Relaxed structures: P63/mmc ZrNi3(10-10) on Pm-3m Sr3SnO(110)

5 cells of ZrNi3(10-10) on 3 of Sr3SnO(110), with [1-210] along [001]; the film is strained by +2.1% and −2.2% in the plane and +0.0% along its normal. The learned potential PET-MAD placed the film on the substrate, for up to three pairs of terminations. DFT then relaxed up to 6 Å on each side of the interface, with the rest of the substrate held and the rest of the film rigid, and the same atoms of each slab alone.

The interface (90 Ni, 12 O, 12 Sn, 36 Sr and 30 Zr atoms), relaxed in r2SCAN+rVV10:
180
Lattice="5.1311 0 0 0 21.7692 0 0 0 40.96" pbc="T T F"
Sr 2.563 2.227 6.638
Sr 2.563 9.484 6.638
Sr 2.563 16.74 6.638
Sr 5.129 7.122 7.979
Sr 5.129 14.379 7.979
Sr 5.129 21.635 7.979
O 2.562 0.232 8.056
O 2.562 7.488 8.056
O 2.562 14.745 8.056
Sn 5.13 3.518 8.175
Sn 5.13 10.774 8.175
Sn 5.13 18.031 8.175
Sr 2.566 5.327 9.655
Sr 2.566 12.584 9.655
Sr 2.566 19.84 9.655
Sr 2.565 1.677 10.051
Sr 2.565 8.934 10.051
Sr 2.565 16.19 10.051
O 2.563 3.621 11.706
Sr 5.13 3.67 11.71
Sn 5.13 7.2 11.691
O 2.563 10.877 11.706
Sr 5.13 10.926 11.71
Sn 5.13 14.456 11.691
O 2.563 18.133 11.706
Sr 5.13 18.182 11.71
Sn 5.13 21.713 11.691
Sr 2.566 1.814 13.505
Sr 2.566 5.442 13.505
Sr 2.566 9.07 13.505
Sr 2.566 12.699 13.505
Sr 2.566 16.327 13.505
Sr 2.566 19.955 13.505
O 2.564 21.766 15.143
Sn 0 3.626 15.227
Sr 5.13 21.751 15.159
Sn 5.13 18.066 15.265
O 2.565 7.215 15.41
Sr 0 7.277 15.354
Sn 5.13 10.786 15.354
O 2.564 14.425 15.356
Sr 5.13 14.627 15.446
Sr 2.565 12.418 16.923
Sr 2.569 5.169 16.987
Sr 2.563 19.804 16.951
Sr 2.561 1.712 17.06
Sr 2.562 8.924 17.55
Sr 2.562 16.442 17.727
Sn 5.127 21.642 18.403
O 2.572 3.488 18.661
O 2.564 10.985 18.803
O 2.562 18.49 18.856
Sr 5.121 2.997 19.312
Sn 5.122 7.141 19.631
Sr 5.125 10.59 19.57
Sn 5.124 14.865 19.594
Sr 5.127 18.369 19.584
Sr 2.561 21.103 20.234
Sr 2.559 12.948 20.289
Sr 2.555 5.115 20.359
Ni 1.33 15.576 21.84
Ni 3.782 15.576 21.84
Ni 1.221 6.944 22.145
Ni 3.889 6.944 22.146
Ni 1.339 2.466 22.288
Ni 3.771 2.466 22.287
Ni 1.312 11.219 22.393
Ni 3.799 11.219 22.393
Ni 1.267 19.718 22.409
Ni 3.844 19.717 22.409
Ni 2.556 17.611 22.599
Ni 2.555 9.032 22.79
Zr 5.121 0.297 23.015
Zr 5.122 13.517 22.971
Ni 2.555 0.256 23.058
Ni 2.555 4.606 23.117
Zr 5.12 4.654 23.077
Zr 5.121 9.049 23.053
Ni 2.556 13.344 23.12
Zr 5.121 17.512 23.091
Zr 2.556 15.584 24.396
Zr 2.555 6.876 24.469
Zr 2.555 2.437 24.551
Zr 2.555 11.145 24.592
Zr 2.555 19.8 24.557
Ni 5.121 2.456 24.684
Ni 5.121 6.84 24.651
Ni 5.121 11.228 24.692
Ni 5.121 19.849 24.688
Ni 5.121 15.51 24.773
Ni 1.19 0.253 25.375
Ni 3.92 0.253 25.375
Ni 1.197 4.663 25.38
Ni 3.913 4.663 25.38
Ni 1.184 8.998 25.386
Ni 3.927 8.998 25.385
Ni 1.198 13.382 25.358
Ni 3.913 13.382 25.358
Ni 1.185 17.67 25.4
Ni 3.925 17.67 25.4
Ni 1.199 2.46 26.797
Ni 3.911 2.46 26.797
Ni 1.203 6.819 26.776
Ni 3.907 6.82 26.776
Ni 1.197 11.178 26.804
Ni 3.913 11.178 26.804
Ni 1.227 15.52 26.804
Ni 3.883 15.52 26.804
Ni 1.2 19.869 26.799
Ni 3.91 19.869 26.799
Ni 5.12 0.283 27.511
Ni 5.12 4.637 27.511
Ni 5.12 8.99 27.511
Ni 5.12 13.344 27.511
Ni 5.12 17.698 27.511
Zr 2.555 0.284 27.613
Zr 2.555 4.638 27.613
Zr 2.555 8.992 27.613
Zr 2.555 13.345 27.613
Zr 2.555 17.699 27.613
Zr 5.121 2.46 29.116
Zr 5.121 6.814 29.116
Zr 5.121 11.168 29.116
Zr 5.121 15.521 29.116
Zr 5.121 19.875 29.116
Ni 2.555 2.461 29.218
Ni 2.555 6.815 29.218
Ni 2.555 11.169 29.218
Ni 2.555 15.522 29.218
Ni 2.555 19.876 29.218
Ni 1.343 0.284 29.922
Ni 3.767 0.283 29.922
Ni 1.343 4.638 29.922
Ni 3.767 4.636 29.922
Ni 1.343 8.991 29.922
Ni 3.767 8.99 29.922
Ni 1.343 13.345 29.922
Ni 3.767 13.344 29.922
Ni 1.343 17.699 29.922
Ni 3.767 17.698 29.922
Ni 1.353 2.459 31.341
Ni 3.757 2.459 31.34
Ni 1.353 6.813 31.341
Ni 3.757 6.813 31.34
Ni 1.353 11.167 31.341
Ni 3.757 11.166 31.34
Ni 1.353 15.521 31.341
Ni 3.757 15.52 31.34
Ni 1.353 19.874 31.341
Ni 3.757 19.874 31.34
Ni 2.555 0.282 32.037
Ni 2.555 4.636 32.037
Ni 2.555 8.99 32.037
Ni 2.555 13.343 32.037
Ni 2.555 17.697 32.037
Zr 5.121 0.283 32.177
Zr 5.121 4.636 32.177
Zr 5.121 8.99 32.177
Zr 5.121 13.344 32.177
Zr 5.121 17.698 32.177
Zr 2.557 2.457 33.661
Ni 5.123 2.459 33.734
Zr 2.557 6.81 33.661
Ni 5.123 6.813 33.734
Zr 2.557 11.164 33.661
Ni 5.123 11.167 33.734
Zr 2.557 15.518 33.661
Ni 5.123 15.521 33.734
Zr 2.557 19.872 33.661
Ni 5.123 19.875 33.734
Ni 1.211 0.28 34.365
Ni 3.902 0.278 34.365
Ni 1.211 4.634 34.365
Ni 3.902 4.632 34.365
Ni 1.211 8.988 34.365
Ni 3.902 8.986 34.365
Ni 1.211 13.341 34.365
Ni 3.902 13.34 34.365
Ni 1.211 17.695 34.365
Ni 3.902 17.693 34.365

The strained slab of P63/mmc ZrNi3(10-10) alone (90 Ni and 30 Zr atoms), relaxed in r2SCAN+rVV10:
120
Lattice="5.1311 0 0 0 21.7692 0 0 0 25.6" pbc="T T F"
Ni 1.322 2.477 6.744
Ni 3.787 2.477 6.744
Ni 1.322 6.831 6.744
Ni 3.787 6.831 6.744
Ni 1.322 11.185 6.744
Ni 3.787 11.185 6.744
Ni 1.322 15.539 6.744
Ni 3.787 15.539 6.744
Ni 1.322 19.893 6.744
Ni 3.787 19.893 6.744
Ni 2.555 0.301 7.309
Ni 2.555 4.654 7.309
Ni 2.555 9.008 7.308
Ni 2.555 13.362 7.309
Ni 2.555 17.716 7.309
Zr 5.12 0.3 7.531
Zr 5.12 4.654 7.531
Zr 5.12 9.008 7.531
Zr 5.12 13.362 7.531
Zr 5.12 17.716 7.531
Zr 2.555 2.477 8.946
Zr 2.555 6.831 8.946
Zr 2.555 11.185 8.946
Zr 2.555 15.539 8.947
Zr 2.555 19.893 8.946
Ni 5.12 2.478 9.11
Ni 5.12 6.831 9.11
Ni 5.12 11.185 9.11
Ni 5.12 15.539 9.11
Ni 5.12 19.893 9.11
Ni 1.197 0.301 9.827
Ni 3.913 0.301 9.827
Ni 1.197 4.654 9.827
Ni 3.912 4.654 9.827
Ni 1.197 9.008 9.827
Ni 3.913 9.008 9.827
Ni 1.197 13.362 9.827
Ni 3.912 13.362 9.827
Ni 1.197 17.716 9.827
Ni 3.913 17.716 9.827
Ni 1.201 2.478 11.226
Ni 3.908 2.478 11.226
Ni 1.201 6.832 11.226
Ni 3.908 6.832 11.226
Ni 1.201 11.185 11.226
Ni 3.908 11.185 11.226
Ni 1.201 15.539 11.226
Ni 3.908 15.539 11.226
Ni 1.201 19.893 11.226
Ni 3.908 19.893 11.226
Ni 5.12 0.3 11.946
Ni 5.12 4.654 11.946
Ni 5.12 9.008 11.946
Ni 5.12 13.362 11.946
Ni 5.12 17.716 11.946
Zr 2.555 0.301 12.049
Zr 2.555 4.655 12.049
Zr 2.555 9.009 12.049
Zr 2.555 13.363 12.049
Zr 2.555 17.717 12.049
Zr 5.12 2.478 13.552
Zr 5.12 6.832 13.552
Zr 5.12 11.185 13.552
Zr 5.12 15.539 13.552
Zr 5.12 19.893 13.552
Ni 2.554 2.478 13.653
Ni 2.554 6.832 13.653
Ni 2.554 11.186 13.653
Ni 2.554 15.54 13.653
Ni 2.554 19.894 13.653
Ni 1.342 0.301 14.358
Ni 3.766 0.3 14.357
Ni 1.342 4.655 14.358
Ni 3.766 4.654 14.357
Ni 1.342 9.009 14.358
Ni 3.766 9.008 14.357
Ni 1.342 13.363 14.358
Ni 3.766 13.362 14.357
Ni 1.342 17.717 14.358
Ni 3.766 17.716 14.357
Ni 1.352 2.477 15.777
Ni 3.757 2.476 15.776
Ni 1.352 6.831 15.777
Ni 3.757 6.83 15.776
Ni 1.352 11.184 15.777
Ni 3.757 11.184 15.776
Ni 1.352 15.538 15.777
Ni 3.757 15.538 15.776
Ni 1.352 19.892 15.777
Ni 3.757 19.892 15.776
Ni 2.554 0.299 16.472
Ni 2.554 4.653 16.472
Ni 2.554 9.007 16.472
Ni 2.554 13.361 16.472
Ni 2.554 17.715 16.472
Zr 5.12 0.3 16.613
Zr 5.12 4.654 16.613
Zr 5.12 9.008 16.613
Zr 5.12 13.362 16.613
Zr 5.12 17.716 16.613
Zr 2.556 2.474 18.097
Zr 2.556 6.828 18.097
Zr 2.556 11.182 18.097
Zr 2.556 15.536 18.097
Zr 2.556 19.89 18.097
Ni 5.122 2.477 18.17
Ni 5.122 6.831 18.17
Ni 5.122 11.185 18.17
Ni 5.122 15.539 18.17
Ni 5.122 19.892 18.17
Ni 1.21 0.297 18.801
Ni 3.901 0.296 18.801
Ni 3.901 4.649 18.801
Ni 1.21 4.651 18.801
Ni 1.21 9.005 18.801
Ni 3.901 9.003 18.801
Ni 1.21 13.359 18.801
Ni 3.901 13.357 18.801
Ni 1.21 17.713 18.801
Ni 3.901 17.711 18.801

The interface (90 Ni, 12 O, 12 Sn, 36 Sr and 30 Zr atoms), relaxed in r2SCAN+rVV10:
180
Lattice="5.1311 0 0 0 21.7692 0 0 0 40.96" pbc="T T F"
Sr 2.563 2.227 6.558
Sr 2.563 9.484 6.558
Sr 2.563 16.74 6.558
Sr 5.129 7.122 7.899
Sr 5.129 14.379 7.899
Sr 5.129 21.635 7.899
O 2.562 0.232 7.976
O 2.562 7.488 7.976
O 2.562 14.745 7.976
Sn 5.13 3.518 8.095
Sn 5.13 10.774 8.095
Sn 5.13 18.031 8.095
Sr 2.566 5.327 9.575
Sr 2.566 12.584 9.575
Sr 2.566 19.84 9.575
Sr 2.565 1.677 9.971
Sr 2.565 8.934 9.971
Sr 2.565 16.19 9.971
O 2.563 3.621 11.626
Sr 5.13 3.67 11.63
Sn 5.13 7.2 11.611
O 2.563 10.877 11.626
Sr 5.13 10.926 11.63
Sn 5.13 14.456 11.611
O 2.563 18.133 11.626
Sr 5.13 18.182 11.63
Sn 5.13 21.713 11.611
Sr 2.566 1.814 13.425
Sr 2.566 5.442 13.425
Sr 2.566 9.07 13.425
Sr 2.566 12.699 13.425
Sr 2.566 16.327 13.425
Sr 2.566 19.955 13.425
O 2.564 0.012 15.135
Sn 0.001 3.604 15.166
O 2.566 7.248 15.223
Sn 5.13 10.839 15.237
O 2.562 14.486 15.18
Sn -0.001 18.121 15.163
Sr 5.127 21.665 15.203
Sr 0.001 7.332 15.282
Sr 5.126 14.567 15.284
Sr 2.568 1.773 16.933
Sr 2.568 5.37 16.921
Sr 2.563 12.575 16.959
Sr 2.533 19.893 17.192
Sr 2.566 9.039 17.346
Sr 2.538 16.343 17.285
O 2.57 3.584 18.585
O 2.686 18.158 18.63
Sr 0.005 3.456 18.711
O 2.57 11.037 18.73
Sn 0 21.728 18.682
Sn 0.007 7.092 18.913
Sn 5.13 14.644 18.933
Sr 5.126 10.612 19.261
Sr 4.963 18.219 19.422
Sr 2.579 5.334 20.408
Sr 2.574 13.264 20.371
Sr 2.577 0.929 20.477
Zr 0.026 7.427 22.147
Zr 0.039 15.845 22.184
Zr 0.036 20.516 22.307
Zr 0.028 3.019 22.547
Ni 2.604 16.046 22.496
Ni 2.595 3.076 22.616
Ni 2.593 7.429 22.567
Zr 0.03 11.727 22.601
Ni 2.602 20.355 22.565
Ni 2.597 11.61 22.676
Ni 1.382 18.207 22.999
Ni 3.824 18.207 22.991
Ni 1.401 9.522 23.108
Ni 3.79 9.521 23.108
Ni 1.414 0.836 23.207
Ni 3.78 0.835 23.206
Ni 1.389 5.24 23.153
Ni 3.798 5.24 23.152
Ni 1.428 13.877 23.204
Ni 3.772 13.878 23.202
Ni 1.367 16.079 24.521
Ni 3.835 16.08 24.521
Ni 1.351 7.372 24.561
Ni 3.839 7.372 24.56
Ni 1.363 20.432 24.575
Ni 3.837 20.431 24.575
Ni 1.373 3.022 24.666
Ni 3.818 3.022 24.666
Ni 1.369 11.747 24.702
Ni 3.825 11.747 24.702
Ni 2.602 18.256 25.185
Ni 2.595 5.206 25.304
Zr 0.03 9.53 25.348
Ni 2.596 9.546 25.286
Zr 0.035 18.247 25.28
Zr 0.032 0.829 25.392
Ni 2.598 0.837 25.355
Zr 0.03 5.215 25.371
Zr 0.033 13.944 25.394
Ni 2.599 13.924 25.357
Zr 2.597 3.03 26.936
Zr 2.597 7.383 26.878
Zr 2.597 11.72 26.949
Zr 2.598 16.111 26.864
Zr 2.598 20.41 26.885
Ni 0.031 3.025 27.012
Ni 0.031 7.378 27.004
Ni 0.032 11.728 27.012
Ni 0.033 16.104 26.997
Ni 0.032 20.418 26.994
Ni 1.243 0.849 27.71
Ni 3.952 0.844 27.71
Ni 1.243 5.202 27.71
Ni 3.952 5.198 27.71
Ni 1.243 9.556 27.71
Ni 3.952 9.551 27.71
Ni 1.243 13.91 27.71
Ni 3.952 13.905 27.71
Ni 1.243 18.264 27.71
Ni 3.952 18.259 27.71
Ni 1.242 3.026 29.127
Ni 3.953 3.021 29.128
Ni 1.242 7.38 29.127
Ni 3.953 7.374 29.128
Ni 1.242 11.734 29.127
Ni 3.953 11.728 29.128
Ni 1.242 16.088 29.127
Ni 3.953 16.082 29.128
Ni 1.242 20.442 29.127
Ni 3.953 20.436 29.128
Ni 0.032 0.847 29.835
Ni 0.032 5.201 29.835
Ni 0.032 9.554 29.835
Ni 0.032 13.908 29.835
Ni 0.032 18.262 29.835
Zr 2.598 0.846 29.914
Zr 2.598 5.2 29.914
Zr 2.598 9.554 29.914
Zr 2.598 13.908 29.914
Zr 2.598 18.262 29.914
Zr 0.033 3.024 31.484
Ni 2.598 3.024 31.508
Zr 0.033 7.378 31.484
Ni 2.598 7.378 31.508
Zr 0.033 11.731 31.484
Ni 2.598 11.731 31.508
Zr 0.033 16.085 31.484
Ni 2.598 16.085 31.508
Zr 0.033 20.439 31.484
Ni 2.598 20.439 31.508
Ni 1.359 0.848 32.208
Ni 3.837 0.847 32.207
Ni 1.359 5.201 32.208
Ni 3.837 5.201 32.207
Ni 1.359 9.555 32.208
Ni 3.837 9.554 32.207
Ni 1.359 13.909 32.208
Ni 3.837 13.908 32.207
Ni 1.359 18.263 32.208
Ni 3.837 18.262 32.207
Ni 1.414 3.022 33.69
Ni 3.785 3.024 33.689
Ni 1.414 7.376 33.69
Ni 3.785 7.378 33.689
Ni 1.414 11.73 33.69
Ni 3.785 11.731 33.689
Ni 1.414 16.084 33.69
Ni 3.785 16.085 33.689
Ni 1.414 20.438 33.69
Ni 3.785 20.439 33.689
Ni 2.599 0.847 34.221
Ni 2.599 5.201 34.221
Ni 2.599 9.555 34.221
Ni 2.599 13.908 34.221
Ni 2.599 18.262 34.221
Zr 0.033 0.846 34.412
Zr 0.033 5.2 34.412
Zr 0.033 9.554 34.412
Zr 0.033 13.908 34.412
Zr 0.033 18.261 34.412

The strained slab of P63/mmc ZrNi3(10-10) alone (90 Ni and 30 Zr atoms), relaxed in r2SCAN+rVV10:
120
Lattice="5.1311 0 0 0 21.7692 0 0 0 25.6" pbc="T T F"
Zr 0.03 3.014 6.784
Zr 0.03 7.368 6.784
Zr 0.03 11.722 6.783
Zr 0.03 16.074 6.784
Zr 0.03 20.429 6.784
Ni 2.596 3.014 6.984
Ni 2.595 7.368 6.984
Ni 2.595 11.721 6.984
Ni 2.595 16.075 6.984
Ni 2.595 20.429 6.984
Ni 1.406 0.837 7.523
Ni 3.785 0.837 7.523
Ni 1.406 5.191 7.523
Ni 3.785 5.191 7.523
Ni 1.406 9.545 7.523
Ni 3.785 9.545 7.523
Ni 1.406 13.899 7.523
Ni 3.785 13.899 7.523
Ni 1.406 18.252 7.523
Ni 3.785 18.252 7.523
Ni 1.359 3.015 8.994
Ni 3.832 3.015 8.994
Ni 1.359 7.369 8.994
Ni 3.832 7.369 8.994
Ni 1.359 11.723 8.994
Ni 3.831 11.723 8.993
Ni 1.359 16.077 8.994
Ni 3.831 16.076 8.994
Ni 1.359 20.43 8.994
Ni 3.832 20.431 8.994
Zr 0.03 0.838 9.734
Ni 2.595 0.838 9.695
Zr 0.03 5.192 9.735
Ni 2.595 5.192 9.695
Zr 0.03 9.546 9.735
Ni 2.595 9.546 9.695
Zr 0.029 13.9 9.735
Ni 2.595 13.9 9.695
Zr 0.029 18.254 9.735
Ni 2.595 18.254 9.695
Zr 2.595 3.015 11.295
Zr 2.595 7.369 11.295
Zr 2.595 11.723 11.295
Zr 2.595 16.076 11.295
Zr 2.595 20.43 11.295
Ni 0.029 3.015 11.386
Ni 0.029 7.369 11.386
Ni 0.029 11.723 11.386
Ni 0.029 16.077 11.386
Ni 0.029 20.43 11.386
Ni 1.24 0.841 12.093
Ni 3.949 0.836 12.093
Ni 1.24 5.194 12.093
Ni 3.949 5.189 12.093
Ni 1.24 9.548 12.093
Ni 3.949 9.543 12.093
Ni 1.24 13.902 12.093
Ni 3.949 13.897 12.093
Ni 1.24 18.256 12.093
Ni 3.949 18.251 12.093
Ni 1.239 3.018 13.509
Ni 3.95 3.013 13.51
Ni 1.239 7.372 13.509
Ni 3.95 7.366 13.51
Ni 1.239 11.726 13.509
Ni 3.95 11.72 13.51
Ni 1.239 16.08 13.509
Ni 3.95 16.074 13.51
Ni 1.239 20.434 13.509
Ni 3.95 20.428 13.51
Ni 0.029 0.839 14.218
Ni 0.029 5.192 14.218
Ni 0.029 9.546 14.218
Ni 0.029 13.9 14.218
Ni 0.029 18.254 14.218
Zr 2.595 0.838 14.296
Zr 2.595 5.192 14.296
Zr 2.595 9.546 14.296
Zr 2.595 13.9 14.296
Zr 2.595 18.253 14.296
Zr 0.03 3.016 15.867
Ni 2.595 3.016 15.891
Zr 0.03 7.37 15.867
Ni 2.595 7.37 15.891
Zr 0.03 11.723 15.867
Ni 2.595 11.723 15.891
Zr 0.03 16.077 15.867
Ni 2.595 16.077 15.891
Zr 0.03 20.431 15.867
Ni 2.595 20.431 15.891
Ni 1.356 0.84 16.591
Ni 3.835 0.839 16.59
Ni 1.356 5.193 16.591
Ni 3.835 5.193 16.59
Ni 1.356 9.547 16.591
Ni 3.835 9.546 16.59
Ni 1.356 13.901 16.591
Ni 3.835 13.9 16.59
Ni 1.356 18.255 16.591
Ni 3.835 18.254 16.59
Ni 1.412 3.014 18.072
Ni 3.782 3.016 18.072
Ni 1.412 7.368 18.072
Ni 3.782 7.37 18.072
Ni 1.412 11.722 18.072
Ni 3.782 11.723 18.072
Ni 1.412 16.076 18.072
Ni 3.782 16.077 18.072
Ni 1.412 20.43 18.072
Ni 3.782 20.431 18.072
Ni 2.596 0.839 18.604
Ni 2.596 5.193 18.604
Ni 2.596 9.547 18.604
Ni 2.596 13.9 18.604
Ni 2.596 18.254 18.604
Zr 0.031 0.838 18.795
Zr 0.031 5.192 18.795
Zr 0.031 9.546 18.795
Zr 0.031 13.9 18.795
Zr 0.031 18.253 18.795
